Relaxed structures: SrZrO3/La0.5Bi0.5In0.25Lu0.75O3 on SrZrO3(001)

Each layer is strained to the substrate's lattice, and an alloy is one ordered cell. In a superlattice, the layers' middles were held while the interfaces relaxed.

A superlattice of the two layers (Bi6In3La5Lu8O72Sr13Zr13), relaxed in r2SCAN:
120
Lattice="5.812 0 0 0 5.812 0 0.0094 -0.0504 49.8277" pbc="T T T"
In 0.036 0.017 0.026
O 4.069 1.241 0.489
O 4.64 4.057 0.506
Bi 5.73 2.704 1.989
O 0.629 0.245 2.113
O 2.228 3.113 2.069
La 2.944 5.576 2.093
O 4.708 3.995 3.536
O 3.955 1.046 3.77
Lu 2.919 2.896 4.19
Lu 5.808 5.789 4.209
O 1.896 4.762 4.586
O 1.117 1.785 4.849
La 2.858 0.226 6.305
O 3.662 2.652 6.31
Bi 0.073 3.059 6.343
O 5.16 5.558 6.326
O 1.092 1.775 7.846
O 1.831 4.719 7.98
Lu 2.909 2.888 8.415
In 0.003 5.794 8.415
O 3.987 1.057 8.849
O 4.727 4.001 8.983
O 0.656 0.218 10.505
Bi 5.748 2.7 10.478
O 2.16 3.117 10.514
La 2.957 5.547 10.515
O 4.714 3.98 11.984
O 3.943 1.023 12.205
Lu 2.911 2.879 12.622
Lu 0.005 5.785 12.622
O 1.88 4.734 13.039
O 1.108 1.777 13.26
La 2.866 0.21 14.729
O 3.662 2.64 14.73
O 5.166 5.539 14.739
Bi 0.075 3.057 14.766
O 1.094 1.75 16.263
O 1.836 4.697 16.394
Lu 2.91 2.864 16.827
In 5.814 5.773 16.831
O 3.968 1.016 17.242
O 4.739 3.964 17.393
O 0.631 0.163 18.931
Bi 5.757 2.711 18.926
O 2.141 3.12 18.926
La 2.945 5.521 18.886
O 4.624 3.969 20.38
O 3.815 0.924 20.668
Lu 5.744 5.786 21.046
Lu 2.892 2.821 21.078
O 1.048 1.73 21.596
O 1.548 4.452 21.663
Sr 2.815 0.169 23.135
Bi 0.23 3.161 23.095
O 3.508 2.743 23.181
O 5.234 5.526 23.199
O 1.243 1.626 24.776
O 1.604 4.474 24.825
Zr 2.971 2.877 25.191
Zr 5.764 5.785 25.181
O 4.153 1.22 25.587
O 4.507 4.168 25.656
O 0.463 0.083 27.238
O 2.46 2.949 27.248
Sr 5.793 2.7 27.264
Sr 2.948 5.595 27.289
O 4.173 1.208 28.987
O 4.571 4.115 28.981
Zr 2.914 2.857 29.295
Zr 0.015 5.768 29.293
O 1.262 1.612 29.631
O 1.671 4.522 29.613
Sr 2.883 0.119 31.354
O 3.346 2.757 31.353
Sr 0.043 3.026 31.354
O 5.394 5.659 31.351
O 1.259 1.607 33.082
O 1.666 4.513 33.082
Zr 2.915 2.856 33.405
Zr 0.009 5.762 33.405
O 4.165 1.198 33.727
O 4.572 4.104 33.727
O 0.442 0.054 35.457
Sr 5.786 2.687 35.457
O 2.482 2.96 35.457
Sr 2.951 5.593 35.457
O 4.165 1.198 37.188
O 4.572 4.104 37.188
Zr 2.915 2.856 37.51
Zr 0.009 5.762 37.51
O 1.259 1.607 37.833
O 1.666 4.513 37.833
Sr 2.88 0.118 39.563
O 3.348 2.751 39.563
Sr 0.045 3.024 39.563
O 5.388 5.657 39.563
O 1.257 1.612 41.298
O 1.666 4.517 41.301
Zr 2.916 2.859 41.614
Zr 0.008 5.765 41.623
O 4.162 1.202 41.939
O 4.57 4.107 41.94
O 0.435 0.064 43.677
Sr 5.784 2.695 43.67
O 2.483 2.962 43.674
Sr 2.945 5.604 43.67
O 4.157 1.209 45.408
O 4.569 4.11 45.4
Zr 5.812 -0.033 45.748
Zr 2.913 2.871 45.716
O 1.669 4.524 46.043
O 1.257 1.624 46.055
Sr 2.881 0.145 47.749
O 3.368 2.755 47.799
Sr 0.034 3.076 47.755
O 5.365 5.628 47.77
O 1.211 1.737 49.484
O 1.846 4.615 49.54
Zr 2.858 2.856 49.807
